Relaxed structures: Mg2C3

Films of Mg2C3 with (100) faces were cut to different thicknesses. Each has the bulk's composition, and bare surfaces. The in-plane lattice was held at the bulk's, and all atoms relaxed.

Mg2C3 (C2/m), relaxed in mBEEF (VASP):
{"group": "C2/m", "cell": {"a": 4.745, "b": 4.645, "c": 5.046, "beta": 104.73}, "sites": [["C", "2a", 0, 0, 0], ["C", "4i", 0.1937, 0, 0.2401], ["Mg", "4i", 0.1918, 0.5, 0.3043]]}

Mg2C3 (C2/m), relaxed in LDA (CP2K):
{"group": "C2/m", "cell": {"a": 4.754, "b": 4.615, "c": 5.003, "beta": 104.69}, "sites": [["C", "2a", 0, 0, 0], ["C", "4i", 0.1973, 0, 0.2384], ["Mg", "4i", 0.1888, 0.5, 0.3034]]}

The (100) surface of Mg2C3 (C2/m), 4.7 Å film, relaxed in HSE06 (our DFT code):
10
Lattice="5.0079 0 0 0 4.6655 0 0 0 17.1822" pbc="T T F"
C 1.075 2.333 6.393
Mg 1.339 0 6.511
C 0.277 2.333 7.448
Mg 2.497 2.333 8.107
C 2.146 0 8.576
C 4.618 2.333 8.606
Mg 4.266 0 9.075
C 1.478 0 9.734
Mg 0.416 2.333 10.672
C 0.68 0 10.789

The (100) surface of Mg2C3 (C2/m), 4.7 Å film, relaxed in PBEsol (our DFT code):
10
Lattice="4.9808 0 0 0 4.6545 0 0 0 17.1822" pbc="T T F"
C 1.054 2.327 6.382
Mg 1.318 0 6.483
C 0.262 2.327 7.455
Mg 2.472 2.327 8.109
C 2.131 0 8.549
C 4.596 2.327 8.633
Mg 4.255 0 9.073
C 1.484 0 9.727
Mg 0.428 2.327 10.699
C 0.692 0 10.8

The (100) surface of Mg2C3 (C2/m), 4.7 Å film, relaxed in r2SCAN (our DFT code):
10
Lattice="5.0136 0 0 0 4.6777 0 0 0 17.1822" pbc="T T F"
C 1.052 2.339 6.396
Mg 1.317 0 6.5
C 0.261 2.339 7.465
Mg 2.5 2.339 8.088
C 2.154 0 8.551
C 4.617 2.339 8.631
Mg 4.271 0 9.094
C 1.496 0 9.717
Mg 0.441 2.339 10.682
C 0.706 0 10.786

The (100) surface of Mg2C3 (C2/m), 4.7 Å film, relaxed in mBEEF (VASP):
10
Lattice="5.0461 0 0 0 4.6454 0 0 0 17.1822" pbc="T T F"
C 1.102 2.323 6.407
Mg 1.352 0 6.529
C 0.29 2.323 7.458
Mg 2.532 2.323 8.09
C 2.177 0 8.583
C 4.638 2.323 8.599
Mg 4.283 0 9.092
C 1.479 0 9.724
Mg 0.417 2.323 10.653
C 0.667 0 10.775

The (100) surface of Mg2C3 (C2/m), 4.7 Å film, relaxed in LDA (CP2K):
10
Lattice="5.0011 0 0 0 4.6156 0 0 0 17.1822" pbc="T T F"
C 1.094 2.308 6.432
Mg 1.349 0 6.485
C 0.283 2.308 7.474
Mg 2.505 2.308 8.123
C 2.151 0 8.567
C 4.603 2.308 8.615
Mg 4.249 0 9.059
C 1.47 0 9.708
C 0.659 0 10.75
Mg 0.404 2.308 10.697

The (100) surface of Mg2C3 (C2/m), 9.3 Å film, relaxed in HSE06 (our DFT code):
20
Lattice="5.0079 0 0 0 4.6655 0 0 0 21.8343" pbc="T T F"
C 1.363 2.333 6.374
Mg 1.632 0 6.497
C 0.384 2.333 7.249
C 4.543 2.333 8.291
Mg 2.346 2.333 8.526
Mg 4.22 0 8.609
C 2.017 0 8.744
C 1.149 0 9.747
Mg 4.896 2.333 10.497
C 0.217 0 10.681
C 2.709 2.333 11.153
Mg 3.038 0 11.338
C 1.777 2.333 12.087
C 0.909 2.333 13.09
Mg 3.714 2.333 13.225
Mg 0.58 0 13.309
C 3.391 0 13.543
C 2.542 0 14.585
Mg 1.294 2.333 15.338
C 1.563 0 15.46

The (100) surface of Mg2C3 (C2/m), 9.3 Å film, relaxed in PBEsol (our DFT code):
20
Lattice="4.9808 0 0 0 4.6545 0 0 0 21.8343" pbc="T T F"
C 1.406 2.327 6.376
Mg 1.669 0 6.486
C 0.415 2.327 7.254
C 4.548 2.327 8.307
Mg 4.231 0 8.594
Mg 2.346 2.327 8.558
C 2.02 0 8.739
C 1.157 0 9.758
Mg 4.881 2.327 10.512
C 0.225 0 10.708
C 2.685 2.327 11.127
Mg 3.01 0 11.322
C 1.753 2.327 12.076
C 0.89 2.327 13.095
Mg 3.66 2.327 13.24
Mg 0.564 0 13.276
C 3.342 0 13.528
C 2.495 0 14.58
Mg 1.241 2.327 15.349
C 1.504 0 15.458

The (100) surface of Mg2C3 (C2/m), 9.3 Å film, relaxed in r2SCAN (our DFT code):
20
Lattice="5.0136 0 0 0 4.6777 0 0 0 21.8343" pbc="T T F"
C 1.392 2.339 6.387
Mg 1.658 0 6.5
C 0.401 2.339 7.26
C 4.562 2.339 8.302
Mg 2.362 2.339 8.537
Mg 4.244 0 8.607
C 2.04 0 8.754
C 1.158 0 9.751
Mg 4.911 2.339 10.514
C 0.215 0 10.682
C 2.714 2.339 11.152
Mg 3.032 0 11.32
C 1.771 2.339 12.083
C 0.889 2.339 13.08
Mg 3.698 2.339 13.227
Mg 0.567 0 13.298
C 3.381 0 13.532
C 2.528 0 14.574
Mg 1.271 2.339 15.334
C 1.538 0 15.447

The (100) surface of Mg2C3 (C2/m), 9.3 Å film, relaxed in mBEEF (VASP):
20
Lattice="5.0461 0 0 0 4.6454 0 0 0 21.8343" pbc="T T F"
C 1.378 2.323 6.406
Mg 1.635 0 6.528
C 0.384 2.323 7.273
C 4.563 2.323 8.3
Mg 2.376 2.323 8.519
Mg 4.242 0 8.628
C 2.048 0 8.763
C 1.154 0 9.749
Mg 4.924 2.323 10.504
C 0.204 0 10.67
C 2.744 2.323 11.164
Mg 3.07 0 11.33
C 1.794 2.323 12.085
C 0.9 2.323 13.071
Mg 3.752 2.323 13.206
Mg 0.573 0 13.316
C 3.431 0 13.534
C 2.564 0 14.562
Mg 1.313 2.323 15.306
C 1.57 0 15.428

The (100) surface of Mg2C3 (C2/m), 9.3 Å film, relaxed in LDA (CP2K):
20
Lattice="5.0011 0 0 0 4.6156 0 0 0 21.8343" pbc="T T F"
Mg 1.666 0 6.517
C 1.406 2.308 6.473
C 0.408 2.308 7.325
C 4.546 2.308 8.346
Mg 4.224 0 8.606
Mg 2.37 2.308 8.603
C 2.034 0 8.781
C 1.153 0 9.768
Mg 4.889 2.308 10.533
C 0.214 0 10.695
C 2.708 2.308 11.139
Mg 3.034 0 11.302
C 1.769 2.308 12.066
C 0.888 2.308 13.054
Mg 0.552 0 13.232
Mg 3.699 2.308 13.229
C 3.377 0 13.488
C 2.514 0 14.509
Mg 1.256 2.308 15.317
C 1.516 0 15.362

The (100) surface of Mg2C3 (C2/m), 14.0 Å film, relaxed in HSE06 (our DFT code):
30
Lattice="5.0079 0 0 0 4.6655 0 0 0 26.4863" pbc="T T F"
C 1.361 2.333 6.407
Mg 1.637 0 6.509
C 0.382 2.333 7.285
C 4.543 2.333 8.329
Mg 4.223 0 8.611
Mg 2.338 2.333 8.576
C 2.018 0 8.758
C 1.147 0 9.752
Mg 4.869 2.333 10.581
C 0.212 0 10.685
C 2.711 2.333 11.154
Mg 3.014 0 11.289
C 1.755 2.333 12.055
Mg 0.46 0 13.001
C 0.794 2.333 12.967
C 3.302 0 13.519
Mg 3.637 2.333 13.485
C 2.341 0 14.431
Mg 1.082 2.333 15.198
C 1.385 0 15.332
C 3.884 2.333 15.801
Mg 4.235 0 15.906
C 2.949 2.333 16.734
C 2.078 2.333 17.728
Mg 1.758 0 17.91
Mg 4.881 2.333 17.875
C 4.561 0 18.158
C 3.714 0 19.201
Mg 2.459 2.333 19.978
C 2.735 0 20.08

The (100) surface of Mg2C3 (C2/m), 14.0 Å film, relaxed in PBEsol (our DFT code):
30
Lattice="4.9808 0 0 0 4.6545 0 0 0 26.4863" pbc="T T F"
C 1.408 2.327 6.39
Mg 1.678 0 6.48
C 0.418 2.327 7.273
C 4.556 2.327 8.328
Mg 4.239 0 8.581
Mg 2.346 2.327 8.586
C 2.03 0 8.734
C 1.164 0 9.745
Mg 4.866 2.327 10.575
C 0.227 0 10.692
C 2.699 2.327 11.124
Mg 3.004 0 11.27
C 1.751 2.327 12.049
Mg 0.468 0 12.999
C 0.798 2.327 12.982
C 3.276 0 13.504
Mg 3.606 2.327 13.488
C 2.323 0 14.437
Mg 1.07 2.327 15.216
C 1.375 0 15.363
C 3.847 2.327 15.795
Mg 4.188 0 15.912
C 2.91 2.327 16.741
C 2.044 2.327 17.752
Mg 1.728 0 17.9
Mg 4.816 2.327 17.906
C 4.499 0 18.158
C 3.656 0 19.213
Mg 2.396 2.327 20.006
C 2.666 0 20.096

The (100) surface of Mg2C3 (C2/m), 14.0 Å film, relaxed in r2SCAN (our DFT code):
30
Lattice="5.0136 0 0 0 4.6777 0 0 0 26.4863" pbc="T T F"
C 1.395 2.339 6.422
Mg 1.67 0 6.513
C 0.405 2.339 7.298
C 4.569 2.339 8.341
Mg 4.254 0 8.613
Mg 2.361 2.339 8.585
C 2.048 0 8.769
C 1.164 0 9.758
Mg 4.89 2.339 10.597
C 0.218 0 10.689
C 2.727 2.339 11.162
Mg 3.021 0 11.28
C 1.762 2.339 12.061
Mg 0.464 0 13.005
C 0.791 2.339 12.968
C 3.31 0 13.518
Mg 3.637 2.339 13.481
C 2.339 0 14.425
Mg 1.08 2.339 15.206
C 1.374 0 15.324
C 3.882 2.339 15.797
Mg 4.225 0 15.89
C 2.937 2.339 16.728
C 2.053 2.339 17.717
Mg 1.74 0 17.902
Mg 4.86 2.339 17.874
C 4.546 0 18.145
C 3.696 0 19.189
Mg 2.431 2.339 19.973
C 2.706 0 20.064

The (100) surface of Mg2C3 (C2/m), 14.0 Å film, relaxed in mBEEF (VASP):
30
Lattice="5.0461 0 0 0 4.6454 0 0 0 26.4863" pbc="T T F"
C 1.378 2.323 6.462
Mg 1.642 0 6.563
C 0.383 2.323 7.331
C 4.564 2.323 8.36
Mg 2.369 2.323 8.592
Mg 4.246 0 8.653
C 2.049 0 8.801
C 1.153 0 9.778
Mg 4.896 2.323 10.612
C 0.199 0 10.697
C 2.746 2.323 11.185
Mg 3.044 0 11.301
C 1.768 2.323 12.068
Mg 0.453 0 13.007
C 0.784 2.323 12.959
C 3.344 0 13.528
Mg 3.674 2.323 13.479
C 2.359 0 14.418
Mg 1.083 2.323 15.185
C 1.382 0 15.302
C 3.928 2.323 15.789
Mg 4.278 0 15.874
C 2.974 2.323 16.708
C 2.078 2.323 17.685
Mg 4.927 2.323 17.833
Mg 1.758 0 17.895
C 4.609 0 18.127
C 3.745 0 19.156
Mg 2.485 2.323 19.923
C 2.749 0 20.024

The (100) surface of Mg2C3 (C2/m), 14.0 Å film, relaxed in LDA (CP2K):
30
Lattice="5.0011 0 0 0 4.6156 0 0 0 26.4863" pbc="T T F"
Mg 1.664 0 6.517
C 1.392 2.308 6.499
C 0.394 2.308 7.356
C 4.537 2.308 8.38
Mg 4.22 0 8.609
Mg 2.351 2.308 8.642
C 2.023 0 8.79
C 1.147 0 9.777
Mg 4.857 2.308 10.599
C 0.202 0 10.701
C 2.702 2.308 11.16
Mg 3.012 0 11.294
C 1.751 2.308 12.067
Mg 0.453 0 12.985
C 0.792 2.308 12.979
C 3.298 0 13.507
Mg 3.637 2.308 13.502
C 2.34 0 14.419
Mg 1.078 2.308 15.193
C 1.389 0 15.327
C 3.888 2.308 15.785
Mg 4.235 0 15.888
C 2.944 2.308 16.71
C 2.067 2.308 17.696
Mg 1.739 0 17.844
Mg 4.871 2.308 17.877
C 4.554 0 18.107
C 3.696 0 19.131
C 2.699 0 19.987
Mg 2.427 2.308 19.969

The (100) surface of Mg2C3 (C2/m), 18.6 Å film, relaxed in HSE06 (our DFT code):
40
Lattice="5.0079 0 0 0 4.6655 0 0 0 31.1384" pbc="T T F"
C 1.353 2.333 6.422
Mg 1.631 0 6.52
C 0.374 2.333 7.3
C 4.535 2.333 8.344
Mg 4.215 0 8.621
Mg 2.329 2.333 8.595
C 2.011 0 8.77
C 1.138 0 9.762
Mg 4.859 2.333 10.598
C 0.204 0 10.696
C 2.698 2.333 11.171
Mg 3.003 0 11.29
C 1.742 2.333 12.076
Mg 0.449 0 12.998
C 0.786 2.333 12.992
C 3.293 0 13.521
Mg 3.622 2.333 13.508
C 2.332 0 14.426
C 1.375 0 15.327
Mg 1.05 2.333 15.276
C 3.892 2.333 15.811
Mg 4.216 0 15.862
C 2.934 2.333 16.712
Mg 1.645 0 17.631
C 1.974 2.333 17.618
C 4.48 0 18.147
Mg 4.818 2.333 18.14
C 3.524 0 19.062
Mg 2.263 2.333 19.848
C 2.569 0 19.968
C 0.055 2.333 20.443
Mg 0.408 0 20.54
C 4.128 2.333 21.376
C 3.255 2.333 22.368
Mg 2.937 0 22.543
Mg 1.051 2.333 22.517
C 0.731 0 22.795
C 4.893 0 23.838
Mg 3.635 2.333 24.618
C 3.913 0 24.717

The (100) surface of Mg2C3 (C2/m), 18.6 Å film, relaxed in PBEsol (our DFT code):
40
Lattice="4.9808 0 0 0 4.6545 0 0 0 31.1384" pbc="T T F"
C 1.404 2.327 6.389
Mg 1.675 0 6.476
C 0.414 2.327 7.272
C 4.553 2.327 8.328
Mg 4.237 0 8.576
Mg 2.342 2.327 8.588
C 2.027 0 8.73
C 1.161 0 9.741
Mg 4.863 2.327 10.577
C 0.225 0 10.688
C 2.693 2.327 11.125
Mg 3.002 0 11.259
C 1.747 2.327 12.057
Mg 0.466 0 12.984
C 0.8 2.327 12.995
C 3.277 0 13.492
Mg 3.601 2.327 13.497
C 2.325 0 14.419
C 1.375 0 15.343
Mg 1.054 2.327 15.277
C 3.863 2.327 15.795
Mg 4.184 0 15.862
C 2.913 2.327 16.72
Mg 1.637 0 17.641
C 1.961 2.327 17.647
C 4.438 0 18.144
Mg 4.772 2.327 18.155
C 3.491 0 19.082
Mg 2.236 2.327 19.879
C 2.545 0 20.013
C 0.032 2.327 20.451
Mg 0.375 0 20.562
C 4.077 2.327 21.398
C 3.211 2.327 22.408
Mg 2.896 0 22.551
Mg 1.001 2.327 22.562
C 0.685 0 22.81
C 4.824 0 23.866
C 3.834 0 24.75
Mg 3.563 2.327 24.662

The (100) surface of Mg2C3 (C2/m), 18.6 Å film, relaxed in r2SCAN (our DFT code):
40
Lattice="5.0136 0 0 0 4.6777 0 0 0 31.1384" pbc="T T F"
C 1.393 2.339 6.44
Mg 1.669 0 6.528
C 0.402 2.339 7.315
C 4.565 2.339 8.357
Mg 4.251 0 8.623
Mg 2.357 2.339 8.606
C 2.046 0 8.784
C 1.16 0 9.77
Mg 4.885 2.339 10.616
C 0.214 0 10.701
C 2.719 2.339 11.18
Mg 3.016 0 11.285
C 1.755 2.339 12.083
Mg 0.461 0 13.006
C 0.789 2.339 12.994
C 3.307 0 13.523
Mg 3.629 2.339 13.507
C 2.339 0 14.426
C 1.373 0 15.325
Mg 1.056 2.339 15.284
C 3.9 2.339 15.813
Mg 4.217 0 15.854
C 2.934 2.339 16.713
Mg 1.643 0 17.631
C 1.965 2.339 17.616
C 4.483 0 18.144
Mg 4.811 2.339 18.133
C 3.517 0 19.055
Mg 2.256 2.339 19.854
C 2.553 0 19.959
C 0.045 2.339 20.437
Mg 0.388 0 20.522
C 4.113 2.339 21.368
C 3.227 2.339 22.354
Mg 2.915 0 22.532
Mg 1.022 2.339 22.515
C 0.708 0 22.781
C 4.871 0 23.824
Mg 3.603 2.339 24.61
C 3.88 0 24.699

The (100) surface of Mg2C3 (C2/m), 18.6 Å film, relaxed in mBEEF (VASP):
40
Lattice="5.0461 0 0 0 4.6454 0 0 0 31.1384" pbc="T T F"
C 1.369 2.323 6.499
Mg 1.634 0 6.597
C 0.373 2.323 7.367
C 4.553 2.323 8.395
Mg 2.358 2.323 8.633
Mg 4.236 0 8.683
C 2.039 0 8.835
C 1.142 0 9.81
C 0.187 0 10.729
Mg 4.883 2.323 10.651
C 2.73 2.323 11.222
Mg 3.031 0 11.323
C 1.753 2.323 12.11
Mg 0.441 0 13.025
C 0.773 2.323 13.004
C 3.332 0 13.55
Mg 3.658 2.323 13.522
C 2.349 0 14.435
C 1.37 0 15.318
Mg 1.048 2.323 15.286
C 3.937 2.323 15.82
Mg 4.259 0 15.853
C 2.957 2.323 16.703
Mg 1.648 0 17.617
C 1.975 2.323 17.589
C 4.534 0 18.134
Mg 4.866 2.323 18.113
C 3.553 0 19.028
Mg 2.276 2.323 19.815
C 2.577 0 19.917
C 0.074 2.323 20.41
Mg 0.424 0 20.488
C 4.165 2.323 21.329
C 3.267 2.323 22.303
Mg 2.949 0 22.505
Mg 1.071 2.323 22.455
C 0.754 0 22.743
C 4.934 0 23.771
Mg 3.673 2.323 24.541
C 3.938 0 24.64
